Relaxed structures: R-3m RbTbSe2(10-14) on P4mm BaTiO3(210)

1 cell of RbTbSe2(10-14) on 1 of BaTiO3(210), with [1-210] along [001]; the film is strained by −4.2% and −4.2% in the plane and +1.4% along its normal. The learned potential PET-MAD placed the film on the substrate, for up to three pairs of terminations. DFT then relaxed up to 6 Å on each side of the interface, with the rest of the substrate held and the rest of the film rigid, and the same atoms of each slab alone.

The interface (11 Ba, 33 O, 6 Rb, 12 Se, 6 Tb and 11 Ti atoms), relaxed in r2SCAN+rVV10:
79
Lattice="4.0379 0 0 0 8.891 0 0 0 50.4" pbc="T T F"
O 1.963 1.147 6.553
Ba 4.011 5.435 6.685
O 3.969 2.899 7.341
O 1.975 7.042 7.407
Ti 2.055 2.573 7.529
Ba 0.012 0.02 7.984
O 1.955 4.552 8.14
Ti 2.047 6.312 9.116
O 3.962 6.265 9.148
O 1.974 1.81 9.191
O 1.954 8.04 10.034
Ba 0.009 3.605 10.087
O 3.939 0.886 10.914
Ti 2.115 0.859 10.953
O 1.971 5.321 10.953
O 1.974 2.667 11.823
Ba 0.013 7.113 11.823
O 1.974 0 12.712
Ti 2.087 4.446 12.712
O 3.953 4.446 12.712
Ba 0.013 1.778 13.601
O 1.974 6.224 13.601
O 1.974 3.556 14.491
Ti 2.087 8.002 14.491
O 3.953 8.002 14.491
O 1.974 0.889 15.38
Ba 0.013 5.335 15.38
Ti 2.087 2.667 16.269
O 3.953 2.667 16.269
O 1.974 7.113 16.269
Ba 0.013 0 17.158
O 1.974 4.446 17.158
O 1.974 1.778 18.047
Ti 2.087 6.224 18.047
O 3.953 6.224 18.047
Ba 0.013 3.556 18.936
O 1.974 8.002 18.936
Ti 2.087 0.889 19.825
O 3.953 0.889 19.825
O 1.974 5.335 19.825
Ba 0.011 7.17 20.743
O 1.962 2.71 20.758
O 1.963 0.068 21.527
Ti 2.093 4.507 21.535
O 3.94 4.421 21.674
Ba 4.032 1.717 22.476
O 1.957 6.165 22.458
O 3.954 7.989 23.313
Ti 2.077 7.93 23.494
O 1.986 3.531 23.677
O 1.981 0.908 24.3
Ba 4.031 5.346 24.35
O 1.976 7.071 24.989
Ti 1.998 2.453 25.13
O 4.003 2.647 25.506
Rb 4.006 7.757 26.831
Se 1.99 4.877 27.137
Tb 4.009 3.084 27.788
Se 1.989 1.145 27.895
Rb 1.99 5.854 30.533
Se 4.008 3.302 30.624
Tb 1.989 1.324 30.845
Se 4.008 8.293 31.031
Se 1.99 1.445 33.698
Rb 4.008 3.955 33.94
Tb 4.007 8.403 33.937
Se 1.988 6.467 34.181
Se 4.009 8.501 36.849
Rb 1.989 2.121 37.09
Tb 1.988 6.568 37.088
Se 4.006 4.633 37.332
Se 1.99 6.673 40.005
Tb 4.007 4.772 40.236
Rb 4.01 0.244 40.33
Se 1.987 2.781 40.365
Tb 1.987 2.795 43.132
Se 4.008 4.783 43.133
Se 4.006 1.001 43.723
Rb 1.992 7.292 43.832

The strained slab of R-3m RbTbSe2(10-14) alone (6 Rb, 12 Se and 6 Tb atoms), relaxed in r2SCAN+rVV10:
24
Lattice="4.0379 0 0 0 8.891 0 0 0 30.24" pbc="T T F"
Rb 4.01 7.721 6.784
Se 1.99 5.134 6.931
Se 1.99 1.33 7.51
Tb 4.009 3.325 7.519
Se 4.009 3.345 10.278
Rb 1.99 5.875 10.339
Tb 1.99 1.346 10.419
Se 4.009 8.328 10.648
Se 1.991 1.5 13.321
Rb 4.009 4.01 13.563
Tb 4.008 8.458 13.56
Se 1.989 6.522 13.804
Se 4.01 8.556 16.472
Rb 1.99 2.176 16.713
Tb 1.989 6.623 16.711
Se 4.008 4.688 16.955
Se 1.991 6.728 19.628
Tb 4.008 4.827 19.859
Rb 4.011 0.299 19.953
Se 1.988 2.836 19.988
Tb 1.988 2.849 22.755
Se 4.009 4.837 22.756
Se 4.008 1.056 23.346
Rb 1.993 7.347 23.455

The interface (11 Ba, 33 O, 6 Rb, 12 Se, 6 Tb and 11 Ti atoms), relaxed in r2SCAN+rVV10:
79
Lattice="4.0379 0 0 0 8.891 0 0 0 51.2" pbc="T T F"
O 3.878 2.6 6.719
Ti 2.057 2.871 7.151
O 1.995 7.292 7.162
Ba 4.03 8.812 7.8
O 1.975 4.438 7.897
O 1.952 1.781 8.552
Ti 2.083 6.333 8.607
O 3.945 6.262 8.833
Ba 0.004 3.646 9.74
O 1.95 8.058 9.71
O 3.93 0.906 10.503
Ti 2.094 0.82 10.641
O 1.968 5.273 10.654
O 1.96 2.625 11.426
Ba 0.011 7.054 11.422
O 1.974 0 12.354
Ti 2.087 4.446 12.354
O 3.953 4.446 12.354
Ba 0.013 1.778 13.243
O 1.974 6.224 13.243
O 1.974 3.556 14.132
Ti 2.087 8.002 14.132
O 3.953 8.002 14.132
O 1.974 0.889 15.021
Ba 0.013 5.335 15.021
Ti 2.087 2.667 15.91
O 3.953 2.667 15.91
O 1.974 7.113 15.91
Ba 0.013 0 16.799
O 1.974 4.446 16.799
O 1.974 1.778 17.688
Ti 2.087 6.224 17.688
O 3.953 6.224 17.688
Ba 0.013 3.556 18.577
O 1.974 8.002 18.577
Ti 2.087 0.889 19.466
O 3.953 0.889 19.466
O 1.974 5.335 19.466
O 1.971 2.691 20.365
Ba 0.012 7.131 20.375
O 1.971 0.045 21.219
Ti 2.12 4.477 21.215
O 3.933 4.452 21.264
Ba 0.014 1.727 22.074
O 1.953 6.207 22.137
O 1.961 3.581 23.039
O 3.954 7.985 23.027
Ti 2.054 7.87 23.065
O 1.935 0.819 24.082
Ba 0.011 5.314 24.365
Ti 2.093 2.661 24.59
O 3.938 2.5 24.708
O 1.972 7.165 24.741
Ba 4.004 8.802 25.583
O 1.918 3.97 25.867
Se 3.96 6.161 27.821
Tb 1.938 4.183 28.001
Se 3.956 2.135 28.433
Rb 1.943 8.494 28.769
Se 1.937 4.35 31.073
Tb 3.956 2.449 31.409
Rb 3.957 6.816 31.492
Se 1.937 0.483 31.779
Se 3.957 2.575 34.369
Tb 1.936 0.642 34.608
Rb 1.937 5.086 34.611
Se 3.955 7.598 34.852
Se 1.938 0.74 37.52
Rb 3.956 3.251 37.761
Tb 3.955 7.699 37.759
Se 1.936 5.763 38.003
Se 3.957 7.803 40.676
Tb 1.936 5.902 40.907
Rb 1.939 1.374 41.001
Se 3.954 3.911 41.036
Tb 3.954 3.925 43.803
Se 1.937 5.913 43.804
Se 1.935 2.131 44.394
Rb 3.959 8.422 44.504
